Relaxed surfaces of La3Pd20Ge6 (Fm-3m)

Miller indices refer to the conventional cell with roughly a = 12.4 Å. A slab's termination, or an adsorbate's site, needn't be the most stable one. Unless it was free, the lattice is the bulk crystal's, which may come from another functional.

A (111) slab (12 Ge, 6 La and 40 Pd atoms), relaxed in PBEsol:
58
Lattice="8.7936 0 0 -4.3968 7.6154 0 0 0 28.3248" pbc="T T F"
Pd -2.07 3.882 8.11
Pd 2.07 3.882 8.11
Pd 0 7.467 8.11
Pd 1.847 1.067 8.283
Pd 6.946 1.067 8.283
Pd 4.397 5.482 8.283
Ge 0 2.674 8.46
Ge -2.081 6.278 8.46
Ge 2.081 6.278 8.46
La 4.397 2.538 8.978
Pd 0 5.077 9.515
La 0 0 10.475
Pd -1.462 2.67 10.614
Pd 1.462 2.67 10.614
Pd -2.815 5.014 10.614
Pd 2.815 5.014 10.614
Pd -1.353 7.547 10.614
Pd 1.353 7.547 10.614
Pd 4.397 2.538 11.747
La 0 5.077 12.37
Ge 2.344 1.353 12.495
Ge 6.45 1.353 12.495
Ge 4.397 4.909 12.495
Pd 0 1.784 13.064
Pd -2.852 6.723 13.064
Pd 2.852 6.723 13.064
Pd 4.397 0.163 13.332
Pd 2.34 3.726 13.332
Pd 6.454 3.726 13.332
Pd 2.34 1.351 14.993
Pd 6.454 1.351 14.993
Pd 4.397 4.914 14.993
Pd 0 3.293 15.261
Pd -1.545 5.969 15.261
Pd 1.545 5.969 15.261
Ge 4.397 0.168 15.829
Ge 2.344 3.724 15.829
Ge 6.45 3.724 15.829
La 0 0 15.955
Pd 4.397 2.538 16.577
Pd 2.815 0.063 17.711
Pd 5.978 0.063 17.711
Pd 1.462 2.407 17.711
Pd 7.331 2.407 17.711
Pd 3.044 5.146 17.711
Pd 5.75 5.146 17.711
La 0 5.077 17.849
Pd 0 0 18.81
La 4.397 2.538 19.347
Ge 0 2.403 19.864
Ge -2.316 6.414 19.864
Ge 2.316 6.414 19.864
Pd -1.847 4.01 20.042
Pd 1.847 4.01 20.042
Pd 0 7.21 20.042
Pd 2.07 1.195 20.215
Pd 6.724 1.195 20.215
Pd 4.397 5.225 20.215

A (511) slab (30 Ge, 15 La and 100 Pd atoms), relaxed in PBEsol:
145
Lattice="8.7936 0 0 -4.3968 22.8463 0 0 0 26.8837" pbc="T T F"
Ge 0 17.854 7.89
Ge 2.343 6.247 8.012
Ge 6.45 6.247 8.012
Pd -2.92 21.143 8.117
Pd 2.922 21.143 8.116
Pd 0 5.468 8.204
La 4.396 17.909 8.216
Pd 1.687 1.215 8.51
Pd 7.107 1.214 8.512
Pd 4.397 1.928 8.453
La 0 8.548 8.603
Pd -1.636 13.145 8.601
Pd 1.636 13.145 8.601
Pd -1.7 16.196 8.567
Pd 1.699 16.196 8.568
Pd 2.388 3.916 8.888
Pd 6.405 3.916 8.888
Pd 3.029 8.417 9.002
Pd 5.764 8.417 9.003
Ge 2.488 10.848 9.122
Ge 6.306 10.848 9.121
Pd 4.397 12.48 9.15
Pd 4.397 15.246 9.081
La 0 22.091 9.078
Pd -1.684 19.009 9.184
Pd 1.683 19.009 9.184
Pd 4.397 5.919 9.354
Ge 4.397 22.549 9.355
Pd 0 11.22 9.684
Pd 4.396 19.826 10.183
Ge 4.397 3.523 10.262
La 0 3.334 10.384
Pd 1.473 6.461 10.374
Pd 7.321 6.461 10.374
Ge -2.381 14.585 10.354
Ge 2.381 14.586 10.355
Pd 0 13.842 10.721
Pd 4.397 10.23 10.805
Pd -2.35 21.665 10.788
Pd 2.35 21.666 10.788
Pd 2.803 1.666 10.887
Pd 5.99 1.667 10.887
La -0.001 16.882 10.965
Pd -3.051 16.965 10.972
Pd 3.05 16.966 10.971
Pd -1.56 9.402 11.146
Pd 1.56 9.402 11.146
Pd 2.379 12.222 11.306
Pd 6.415 12.221 11.306
Pd -0.001 19.96 11.437
Pd 0 0.709 11.561
Ge -2.356 19.273 11.556
Ge 2.354 19.273 11.556
Pd 2.827 4.631 11.773
Pd 5.968 4.63 11.772
La 4.397 7.551 11.807
Pd 4.397 14.191 11.8
Ge 0 7.673 11.929
Pd 0 22.422 12.448
Pd 0 5.21 12.63
Ge 4.397 11.836 12.738
Pd -1.65 14.941 12.718
Pd 1.65 14.941 12.718
Ge 2.078 0.287 12.809
Ge 6.715 0.287 12.809
La 0 11.787 12.939
Pd 4.396 18.807 12.913
Pd 2.011 7.163 13.327
Pd 6.783 7.163 13.327
Pd 1.334 2.539 13.441
La 4.397 2.538 13.442
Pd 7.46 2.538 13.442
Pd 2.834 10.033 13.439
Pd 5.961 10.033 13.439
Pd -1.564 17.89 13.444
Pd 1.563 17.891 13.445
Pd -2.386 20.76 13.557
Pd 2.386 20.76 13.557
La 4.396 16.136 13.944
Pd 0.001 9.117 13.97
Ge 2.078 4.79 14.075
Ge 6.715 4.79 14.074
Ge 0 16.087 14.146
Pd 2.747 12.982 14.165
Pd 6.047 12.982 14.165
Pd 4.397 22.713 14.254
Pd 4.397 5.502 14.436
Ge 4.397 20.25 14.955
Pd 2.825 0.447 15.111
Pd 5.967 0.446 15.111
Pd 0 13.733 15.084
La 0 20.372 15.076
Pd 0 4.368 15.323
Ge 2.043 8.65 15.328
Ge 6.752 8.651 15.328
Pd 4.398 7.963 15.447
Pd -2.018 15.702 15.578
Pd 2.018 15.702 15.578
Pd -2.837 18.522 15.738
Pd 2.837 18.522 15.737
Pd -1.345 10.959 15.912
Pd 1.346 10.958 15.913
La 4.397 11.042 15.918
Pd 2.803 3.41 15.996
Pd 5.99 3.411 15.997
Pd 2.047 6.257 16.096
Pd 6.747 6.258 16.095
Pd 0 17.694 16.078
Pd 4.397 14.081 16.163
La 0 1.743 16.499
Ge -2.016 13.338 16.53
Ge 2.016 13.338 16.529
Pd -2.924 21.463 16.51
Pd 2.924 21.463 16.51
Ge 4.397 1.554 16.622
Pd 0 8.097 16.701
Pd 4.397 16.704 17.199
Ge 0 5.374 17.528
Pd 0 22.004 17.529
Pd 2.713 8.914 17.699
Pd 6.081 8.915 17.699
Pd 0 15.443 17.734
La 4.397 5.833 17.805
Pd 0 12.678 17.803
Ge -1.909 17.075 17.763
Ge 1.909 17.075 17.762
Pd -1.367 19.507 17.881
Pd 1.367 19.506 17.881
Pd 2.388 1.161 17.996
Pd 6.405 1.161 17.995
Pd 2.698 11.727 18.316
Pd 6.096 11.727 18.316
Pd -2.761 14.778 18.283
Pd 2.761 14.778 18.282
La 4.397 19.375 18.28
Pd 4.397 3.149 18.431
Pd 1.687 3.863 18.372
Pd 7.107 3.862 18.373
La 0.001 10.014 18.668
Pd 4.397 22.456 18.68
Pd 1.475 6.781 18.767
Pd 7.317 6.78 18.767
Ge -2.054 21.676 18.872
Ge 2.053 21.676 18.872
Ge 4.397 10.069 18.994

A (331) slab (24 Ge, 12 La and 80 Pd atoms), relaxed in PBEsol:
116
Lattice="8.7936 0 0 4.3968 19.1651 0 0 0 26.3864" pbc="T T F"
Ge 8.793 3.216 8.148
Pd 2.098 4.433 8.084
Pd 6.695 4.433 8.083
Pd 4.397 14.13 8.211
La 4.397 2.789 8.325
Pd 7.465 10.621 8.341
Pd 10.124 10.621 8.34
Pd 6.075 16.682 8.304
Pd 11.511 16.682 8.303
Ge 6.412 12.772 8.368
Ge 11.176 12.772 8.368
Pd 4.397 11.337 8.71
La 4.396 19.05 8.747
Pd 4.396 5.875 8.773
Ge 2.057 6.68 9.136
Ge 6.736 6.681 9.135
Pd 8.793 8.105 9.118
Pd 8.794 12.981 9.091
Pd 7.451 18.949 9.06
Pd 10.134 18.948 9.061
Pd 8.793 5.321 9.668
La 8.793 16.178 9.672
Pd 1.595 2.304 9.807
Pd 7.198 2.305 9.808
Pd 2.686 8.94 9.855
Pd 6.108 8.941 9.856
Ge 4.397 15.878 9.859
Pd 6.496 14.542 10.165
Pd 11.09 14.543 10.165
Pd 2.736 4.633 10.736
Pd 6.057 4.633 10.736
Pd 6.425 11.801 10.745
Pd 11.162 11.801 10.745
Pd 4.397 1.816 10.867
Ge 4.397 10.363 10.918
La 8.794 10.203 11.067
Pd 5.855 17.379 11.118
Pd 11.732 17.379 11.119
Ge 2.342 0.452 11.263
Ge 6.451 0.452 11.263
La 4.397 7.056 11.553
Pd 7.443 7.104 11.59
Pd 10.144 7.103 11.59
Pd 8.793 13.469 11.723
Pd 8.794 18.197 11.685
Pd 8.793 0.796 11.858
Pd 4.397 14.981 12.186
La 8.793 4.04 12.297
Ge 4.397 3.82 12.352
Ge 6.445 13.578 12.484
Ge 11.141 13.578 12.484
Pd 2.902 9.557 12.716
Pd 5.893 9.557 12.715
Pd 4.396 12.161 12.726
Pd 2.345 2.426 12.783
Pd 6.449 2.426 12.782
Pd 7.264 15.87 12.797
Pd 10.323 15.87 12.798
Pd 2.867 5.312 13.589
Pd 5.926 5.312 13.589
Pd 6.742 18.756 13.604
Pd 10.846 18.756 13.604
Pd 8.794 9.021 13.66
Pd 7.297 11.626 13.671
Pd 10.289 11.625 13.67
Ge 2.049 7.605 13.903
Ge 6.745 7.605 13.903
Ge 8.794 17.362 14.034
La 4.397 17.143 14.09
Pd 8.794 6.201 14.2
Pd 8.794 1.221 14.528
Pd 4.397 2.986 14.702
Pd 4.397 7.713 14.663
Pd 5.747 14.078 14.797
La 8.793 14.126 14.834
Pd 11.84 14.079 14.796
Ge 2.342 1.565 15.124
Ge 6.452 1.565 15.123
Pd 1.458 3.803 15.267
Pd 7.335 3.804 15.268
La 4.396 10.979 15.32
Pd 4.397 0.201 15.519
Ge 8.794 10.82 15.468
Pd 6.765 9.382 15.642
Pd 10.822 9.381 15.642
Pd 7.133 16.55 15.651
Pd 10.455 16.55 15.65
Pd 2.1 6.64 16.222
Pd 6.694 6.64 16.222
Ge 8.794 5.305 16.528
Pd 7.083 12.242 16.531
Pd 10.504 12.242 16.531
Pd 5.993 18.878 16.579
Pd 11.595 18.878 16.579
La 4.397 5.004 16.714
Pd 4.397 15.862 16.718
Pd 3.057 2.235 17.326
Pd 5.739 2.233 17.326
Pd 4.397 8.202 17.296
Pd 4.397 13.078 17.269
Ge 6.455 14.502 17.251
Ge 11.133 14.503 17.25
La 8.795 2.133 17.64
Pd 8.794 15.307 17.613
Pd 8.793 9.846 17.676
Ge 2.014 8.41 18.018
Ge 6.778 8.41 18.018
Pd 3.067 10.562 18.046
Pd 5.726 10.562 18.046
Pd 1.679 4.5 18.083
Pd 7.115 4.5 18.083
La 8.794 18.393 18.061
Pd 8.793 7.053 18.175
Ge 4.397 17.966 18.238
Pd 6.495 16.749 18.304
Pd 11.092 16.75 18.303

A (531) slab (30 Ge, 15 La and 100 Pd atoms), relaxed in PBEsol with the first 52 atoms held:
145
Lattice="15.2309 0 0 -2.5385 15.0179 0 0 0 25.9336" pbc="T T F"
Pd 2.538 4.377 11.177
Pd -0.886 7.574 11.291
Pd 8.969 11.642 11.317
Pd 4.958 2.514 11.389
Pd 10.273 2.514 11.389
Ge 1.361 6.573 11.408
Pd 0 2.695 11.488
Pd 1.354 11.9 11.457
Pd -1.653 12.472 11.488
Ge 8.976 6.852 11.559
La 7.615 14.16 11.597
Ge 0.183 14.098 11.711
Pd 7.785 9.039 11.807
Pd 1.772 8.921 12.024
La 7.615 3.862 12.123
Pd 10.921 13.82 12.222
Pd 4.907 13.702 12.438
Ge 12.509 8.644 12.535
La 5.077 8.582 12.648
Ge 6.255 0.872 12.686
Ge 13.87 1.15 12.838
Pd 0 5.028 12.758
Pd -0.886 10.269 12.758
Pd 11.338 10.841 12.788
Pd 4.958 5.209 12.856
Pd 10.273 5.209 12.856
Pd 3.723 11.099 12.929
Pd 0.886 0.15 12.955
Pd 12.692 3.347 13.069
Pd 10.154 8.239 13.279
Pd 3.893 0.486 13.419
Pd 6.73 11.435 13.393
Pd 2.658 6.376 13.491
Pd 12.573 6.376 13.491
Ge 8.976 10.435 13.51
Pd 11.508 0.744 13.56
Pd 8.501 1.316 13.59
Pd 7.615 6.557 13.59
La 2.538 3.004 13.699
Ge 1.361 10.714 13.661
Ge 10.337 2.942 13.813
Pd 0.17 12.901 13.909
Pd 9.387 12.783 14.126
La 0 7.723 14.225
Pd 5.844 2.664 14.324
Pd -0.17 2.546 14.54
Ge 4.894 12.505 14.637
Ge 13.87 4.733 14.788
La 12.692 12.443 14.75
Pd 7.615 8.89 14.86
Pd 6.73 14.131 14.86
Pd 3.723 14.703 14.89
La 5.078 11.264 8.021
Pd 2.292 1.004 8.155
Ge 12.363 0.937 8.332
Pd 5.13 6.141 8.445
Ge 3.581 8.029 8.367
Pd 11.27 5.971 8.456
La 5.154 0.816 8.634
Ge 11.361 8.441 8.624
Pd 11.238 3.07 8.792
Pd 13.625 7.477 8.792
Pd 12.985 12.17 8.758
Pd 2.501 12.562 8.802
Pd 14.118 2.686 8.895
Pd 3.793 3.241 8.921
Pd 10.191 10.583 8.947
Pd 7.531 12.506 8.929
Pd 10.025 0.41 9.047
Ge 8.898 2.622 9.202
Pd 6.638 3.589 9.248
Ge 1.334 3.058 9.277
Pd 1.277 7.794 9.278
Pd 0.081 13.572 9.331
Pd 9.025 7.965 9.366
Pd 5.8 8.706 9.421
Pd 5.143 13.736 9.365
Ge 7.851 10.12 9.476
La 0.007 10.306 9.475
Pd 9.879 13.741 9.461
Pd 0.183 5.234 9.69
La 0.006 0.001 9.794
Pd 9.254 4.983 9.91
Pd 3.229 9.924 9.951
Pd 12.549 9.83 10.344
Ge 4.868 4.849 10.441
Ge 11.326 12.038 10.544
Pd 7.599 1.087 10.623
La 12.744 4.773 10.601
Pd 6.75 6.467 10.665
Pd 3.677 7.026 10.689
Pd 12.571 1.311 10.796
Ge 3.774 12.249 10.78
Pd 2.551 1.404 10.876
Pd 11.332 7.266 10.886
Pd 5.943 11.099 10.867
Pd 2.556 14.474 11.003
Ge 6.283 5.026 14.946
Pd 2.743 9.115 14.896
Pd 12.628 9.037 14.95
Pd 11.382 15.004 15.02
Pd 8.491 3.965 15.065
Pd 5.16 7.233 15.189
Pd 2.535 12.136 15.315
Pd 1.698 0.471 15.492
Pd 11.531 4.323 15.509
Pd 10.292 10.272 15.529
Pd 3.957 4.617 15.623
Pd 0.917 5.119 15.575
Ge 1.284 14.379 15.635
Pd 5.096 10.253 15.677
Pd 0.012 10.486 15.728
La 10.137 6.801 15.763
Ge 9.005 14.586 15.774
Ge 2.777 6.8 15.896
Pd 10.33 1.767 15.996
Pd 4.335 1.673 16.313
Pd 13.291 6.562 16.369
La 7.607 11.602 16.578
Pd 7.502 6.335 16.651
La 7.596 1.324 16.819
Pd 1.813 2.899 16.828
Pd 10.427 12.882 16.841
Ge -0.136 1.397 16.891
Pd 13.907 3.56 16.939
Pd -0.074 12.863 16.909
Pd 5.098 13.114 16.976
Pd 6.327 3.814 17.081
Pd 1.068 8.14 17.105
Ge 6.334 8.505 17.064
Ge -1.27 8.881 17.131
Pd 12.862 11.148 17.286
Pd 12.785 14.037 17.329
Pd 12.723 0.959 17.39
Pd 3.882 8.417 17.403
Pd 8.747 8.946 17.449
Pd 9.372 4.059 17.51
Pd 11.574 8.629 17.482
Pd 2.622 13.876 17.524
Pd 7.391 14.489 17.584
Ge 11.608 3.11 17.675
La 2.354 10.793 17.664
Pd 2.475 5.46 17.843
Ge 3.989 3.527 17.893
Ge 10.486 10.734 18.01

A (311) slab (18 Ge, 9 La and 60 Pd atoms), relaxed in PBEsol:
87
Lattice="8.7936 0 0 -4.3968 14.5825 0 0 0 26.014" pbc="T T F"
Pd 0 0.094 8.059
Pd 3.027 9.286 8.081
Pd 5.766 9.286 8.081
Ge 2.066 4.428 8.204
Ge 6.728 4.428 8.204
Pd -1.452 13.837 8.243
Pd 1.452 13.837 8.243
Pd 4.397 3.636 8.27
Ge 0 11.874 8.447
La 4.397 12.034 8.44
Pd 2.023 1.986 8.736
Pd 6.771 1.986 8.736
Pd 0 9.445 8.908
La 4.397 6.7 8.99
Pd 0 3.952 9.439
Pd -1.363 6.498 9.429
Pd 1.363 6.498 9.429
Pd -2.006 11.268 9.825
Pd 2.006 11.268 9.825
Ge 0 1.517 10.041
La 4.397 1.295 10.196
Ge -2 8.771 10.189
Ge 2 8.771 10.189
Pd -2.878 14.124 10.43
Pd 2.878 14.124 10.43
Pd 2.912 4.361 10.562
Pd 5.882 4.361 10.562
Pd 4.397 9.333 10.628
Pd 0 13.071 10.721
Pd 0 8.105 11.537
Pd 1.551 2.384 11.721
Pd 7.243 2.384 11.721
Pd 4.397 11.798 11.653
Pd 2.854 7.117 11.835
Pd 5.939 7.117 11.835
Ge -2.036 12.442 12.015
Ge 2.036 12.442 12.015
La 0 5.29 12.088
Ge 4.397 5.278 12.283
Pd -2.041 9.959 12.414
Pd 2.041 9.959 12.414
Pd 4.397 2.78 12.687
La 0 0 13.007
Pd 3.075 0 13.007
Pd 5.719 0 13.007
Pd 0 11.802 13.327
Pd 2.356 4.624 13.6
Pd 6.437 4.624 13.6
Ge 0 9.304 13.731
La 4.397 9.293 13.926
Ge 2.361 2.141 13.999
Ge 6.433 2.141 13.999
Pd -1.542 7.466 14.179
Pd 1.542 7.466 14.179
Pd -2.846 12.199 14.293
Pd 2.846 12.199 14.293
Pd 0 2.785 14.361
Pd 4.397 6.478 14.477
Pd 4.397 1.512 15.293
Pd 0 5.249 15.386
Pd -1.485 10.221 15.452
Pd 1.485 10.221 15.452
Pd 1.519 0.459 15.584
Pd 7.275 0.459 15.584
Ge 2.397 5.811 15.825
Ge 6.397 5.811 15.825
La 0 13.287 15.818
Ge 4.397 13.066 15.973
Pd 2.39 3.315 16.189
Pd 6.403 3.315 16.189
Pd 3.034 8.085 16.585
Pd 5.76 8.085 16.585
Pd 4.397 10.63 16.575
La 0 7.883 17.024
Pd 4.397 5.138 17.106
Pd -2.374 12.597 17.278
Pd 2.374 12.597 17.278
La 0 2.548 17.574
Ge 4.397 2.708 17.567
Pd 0 10.946 17.744
Pd 2.945 0.745 17.771
Pd 5.848 0.745 17.771
Ge -2.331 10.154 17.81
Ge 2.331 10.154 17.81
Pd -1.369 5.296 17.933
Pd 1.369 5.296 17.933
Pd 4.397 14.488 17.955

A (211) slab (30 Ge, 15 La and 100 Pd atoms), relaxed in PBEsol:
145
Lattice="8.7936 0 0 0 21.5397 0 0 0 29.3375" pbc="T T F"
Pd 0 4.603 8.191
Ge 2.344 5.414 8.22
Ge 6.449 5.414 8.22
Pd 2.314 2.973 8.557
Pd 6.48 2.973 8.557
Pd 1.382 9.997 8.948
Pd 7.411 9.997 8.948
Ge 4.397 1.922 9.247
Pd 4.397 4.621 9.334
La 0 7.373 9.431
Pd 2.549 0.273 9.624
Pd 6.245 0.273 9.624
Ge 4.397 12.462 9.681
La 0 12.654 9.692
Pd 0 15.298 9.745
La 0 1.91 9.845
Pd 3.056 7.152 9.801
Pd 5.737 7.152 9.801
Pd 4.397 9.995 9.777
Pd 2.936 14.414 9.787
Pd 5.858 14.414 9.787
Pd 0 20.592 9.841
Ge 2.082 19.492 10.501
Ge 6.711 19.492 10.501
Pd 1.534 4.828 10.571
Pd 7.26 4.828 10.571
Pd 4.397 18.648 10.552
Pd 2.025 17.014 10.743
Pd 6.768 17.014 10.743
Ge 2.4 9.189 10.983
Ge 6.394 9.189 10.983
Pd 2.381 11.677 10.967
Pd 6.412 11.677 10.967
Pd 2.935 2.609 11.267
Pd 5.859 2.609 11.267
Pd 0 9.657 11.475
Pd 0 18.766 11.893
Pd 1.545 14.365 12.014
Pd 7.249 14.365 12.014
Ge 0 16.305 11.967
La 4.397 21.488 11.961
Pd 4.397 13.256 12.134
La 4.397 16.095 12.065
La 4.397 5.418 12.178
Pd 4.397 8.304 12.214
Pd 1.366 21.438 12.173
Pd 7.428 21.438 12.173
Pd 1.54 7.261 12.277
Pd 7.253 7.261 12.277
Pd 0 2.865 12.421
Ge 0 5.373 12.386
Pd 0 11.93 12.843
Pd 2.847 19.012 12.889
Pd 5.947 19.012 12.889
Ge 2.366 12.453 13.324
Ge 6.428 12.453 13.324
Ge 2.058 1.91 13.444
Ge 6.735 1.91 13.444
Pd 2.35 9.962 13.371
Pd 6.443 9.962 13.371
Pd 2.057 4.467 13.532
Pd 6.736 4.467 13.532
Pd 4.397 2.529 13.848
Pd 1.546 16.863 13.793
Pd 7.248 16.863 13.793
Pd 0 1.029 14.6
Pd 2.858 7.228 14.62
Pd 5.936 7.228 14.62
Ge 4.397 9.143 14.601
Pd 4.397 11.635 14.55
La 0 19.708 14.617
Pd 0 6.151 14.738
La 0 9.012 14.721
La 0 14.36 14.669
Pd 3.078 14.36 14.669
Pd 5.715 14.36 14.669
Ge 4.397 19.577 14.737
Pd 2.858 21.491 14.718
Pd 5.936 21.491 14.718
Pd 4.397 17.085 14.787
Pd 4.397 4.651 15.489
Pd 1.546 11.856 15.545
Pd 7.248 11.856 15.545
Pd 2.057 2.713 15.805
Pd 6.736 2.713 15.805
Ge 2.058 5.27 15.893
Ge 6.735 5.27 15.893
Ge 2.366 16.267 16.014
Ge 6.428 16.267 16.014
Pd 2.35 18.758 15.966
Pd 6.443 18.758 15.966
Pd 2.847 9.708 16.449
Pd 5.947 9.708 16.449
Pd 0 16.79 16.494
Pd 0 4.315 16.916
Ge 0 1.807 16.952
Pd 4.397 20.416 17.123
Pd 1.54 21.458 17.06
Pd 7.253 21.458 17.06
La 4.397 1.762 17.16
Pd 1.366 7.282 17.165
Pd 7.428 7.282 17.165
Pd 4.397 15.464 17.204
La 4.397 12.624 17.272
Pd 1.545 14.354 17.324
Pd 7.249 14.354 17.324
La 4.397 7.232 17.377
Pd 0 9.953 17.445
Ge 0 12.415 17.371
Pd 0 19.063 17.862
Pd 2.935 4.571 18.07
Pd 5.859 4.571 18.07
Pd 2.381 17.043 18.371
Pd 6.412 17.043 18.371
Ge 2.4 19.53 18.354
Ge 6.394 19.53 18.354
Pd 2.025 11.705 18.595
Pd 6.768 11.705 18.595
Pd 1.534 2.352 18.767
Pd 7.26 2.352 18.767
Ge 2.082 9.228 18.837
Ge 6.711 9.228 18.837
Pd 4.397 10.072 18.786
Pd 3.056 0.028 19.536
Pd 5.737 0.028 19.536
La 0 5.27 19.492
Pd 0 8.128 19.497
Pd 0 13.422 19.592
Pd 2.936 14.306 19.551
Pd 5.858 14.306 19.551
La 0 16.065 19.645
Pd 4.397 18.725 19.56
Pd 2.549 6.906 19.713
Pd 6.245 6.906 19.713
Ge 4.397 16.258 19.656
La 0 21.346 19.907
Pd 4.397 2.558 20.003
Ge 4.397 5.257 20.09
Pd 1.382 18.723 20.39
Pd 7.411 18.723 20.39
Pd 2.314 4.207 20.78
Pd 6.48 4.207 20.78
Ge 2.344 1.766 21.117
Ge 6.449 1.766 21.117
Pd 0 2.577 21.146

A (221) slab (30 Ge, 15 La and 100 Pd atoms), relaxed in PBEsol:
145
Lattice="8.7936 0 0 0 26.3807 0 0 0 26.0033" pbc="T T F"
Ge 0 8.623 7.907
La 4.397 8.805 8.215
Pd 0 24.773 8.393
Pd 4.397 0.381 8.509
Pd 2.048 7.397 8.527
Pd 6.745 7.397 8.527
Pd 2.791 16.464 8.479
Pd 6.002 16.464 8.479
Ge 2.354 25.453 8.591
Ge 6.439 25.453 8.591
Pd 4.397 13.921 8.656
La 4.397 19.03 8.774
Pd 1.866 1.576 8.935
Pd 6.927 1.576 8.935
Ge 2.346 12.586 8.93
Ge 6.448 12.586 8.93
Pd 1.467 10.282 8.973
Pd 7.326 10.282 8.973
Pd 1.354 18.738 9.051
Pd 7.439 18.738 9.051
Pd 4.397 24.003 9.109
Pd 2.041 4.515 9.417
Pd 6.753 4.515 9.417
Ge 0 3.161 9.473
Pd 4.397 11.246 9.523
Pd 3.057 21.485 9.65
Pd 5.737 21.485 9.65
Pd 0 12.601 9.684
La 4.397 2.968 9.917
Pd 4.397 6.213 9.865
La 0 16.109 9.88
Ge 4.397 15.857 10.149
Pd 1.721 23.726 10.272
Pd 7.072 23.726 10.272
Pd 0 7.904 10.39
Pd 0 21.168 10.434
Pd 2.302 14.522 10.537
Pd 6.492 14.522 10.537
La 0 -0.001 10.749
Ge 2.076 6.53 10.799
Ge 6.718 6.53 10.799
Pd 2.761 8.932 10.89
Pd 6.032 8.932 10.89
Pd 3.037 26.339 10.914
Pd 5.757 26.339 10.914
Ge 1.994 19.847 11.084
Ge 6.799 19.847 11.084
Pd 2.901 17.528 11.164
Pd 5.892 17.528 11.164
Pd 0 5.151 11.269
Pd 2.358 11.851 11.415
Pd 6.436 11.851 11.415
Pd 1.464 2.574 11.534
Pd 7.329 2.574 11.534
Pd 0 18.388 11.632
Pd 4.397 19.956 11.776
Ge 4.397 10.468 11.876
Ge 0 23.185 11.926
La 4.397 23.421 11.889
La 0 10.312 11.973
Pd 0 13.62 12.168
Pd 2.878 4.733 12.276
Pd 5.915 4.733 12.276
Pd 4.397 15.197 12.519
Pd 2.044 21.869 12.504
Pd 6.749 21.869 12.504
Pd 4.397 2.174 12.627
Ge 2.311 13.819 12.936
Ge 6.483 13.819 12.936
Pd 1.343 7.328 13.002
La 4.397 7.328 13.002
Pd 7.45 7.328 13.002
Pd 1.49 16.161 12.99
Pd 7.304 16.161 12.99
Pd 1.49 24.876 13.013
Pd 7.304 24.876 13.013
Ge 2.311 0.837 13.067
Ge 6.483 0.837 13.067
Pd 4.397 12.482 13.376
Pd 2.044 19.167 13.5
Pd 6.749 19.167 13.5
Pd 4.397 25.84 13.484
Pd 2.878 9.923 13.727
Pd 5.915 9.923 13.727
Pd 0 1.036 13.836
La 0 4.344 14.03
Ge 4.397 4.188 14.128
La 4.397 17.615 14.114
Ge 0 17.852 14.077
Pd 4.397 21.081 14.227
Pd 0 22.648 14.371
Pd 1.464 12.082 14.469
Pd 7.329 12.082 14.469
Pd 2.358 2.805 14.588
Pd 6.436 2.805 14.588
Pd 0 9.505 14.734
Pd 2.901 23.509 14.84
Pd 5.892 23.509 14.84
Ge 1.994 21.19 14.92
Ge 6.799 21.19 14.92
Pd 2.761 5.724 15.113
Pd 6.032 5.724 15.113
Pd 3.037 14.697 15.089
Pd 5.757 14.697 15.089
Ge 2.076 8.126 15.204
Ge 6.718 8.126 15.204
La 0 14.657 15.254
Pd 2.302 0.134 15.467
Pd 6.492 0.134 15.467
Pd 0 6.752 15.613
Pd 0 19.868 15.57
Pd 1.721 17.31 15.732
Pd 7.072 17.31 15.732
Ge 4.397 25.18 15.854
Pd 4.397 8.442 16.139
La 4.397 11.688 16.087
La 0 24.928 16.123
Pd 0 2.054 16.319
Pd 3.057 19.551 16.354
Pd 5.737 19.551 16.354
Pd 4.397 3.41 16.48
Ge 0 11.495 16.53
Pd 2.041 10.141 16.587
Pd 6.753 10.141 16.587
Pd 4.397 17.034 16.894
Pd 1.467 4.374 17.031
Pd 7.326 4.374 17.031
Pd 1.354 22.299 16.953
Pd 7.439 22.299 16.953
Ge 2.346 2.07 17.073
Ge 6.448 2.07 17.073
Pd 1.866 13.08 17.068
Pd 6.927 13.08 17.068
La 4.397 22.007 17.229
Pd 4.397 0.735 17.347
Ge 2.354 15.583 17.412
Ge 6.439 15.583 17.412
Pd 2.048 7.259 17.477
Pd 6.745 7.259 17.477
Pd 4.397 14.275 17.494
Pd 2.791 24.572 17.525
Pd 6.002 24.572 17.525
Pd 0 16.263 17.61
La 4.397 5.851 17.788
Ge 0 6.033 18.096
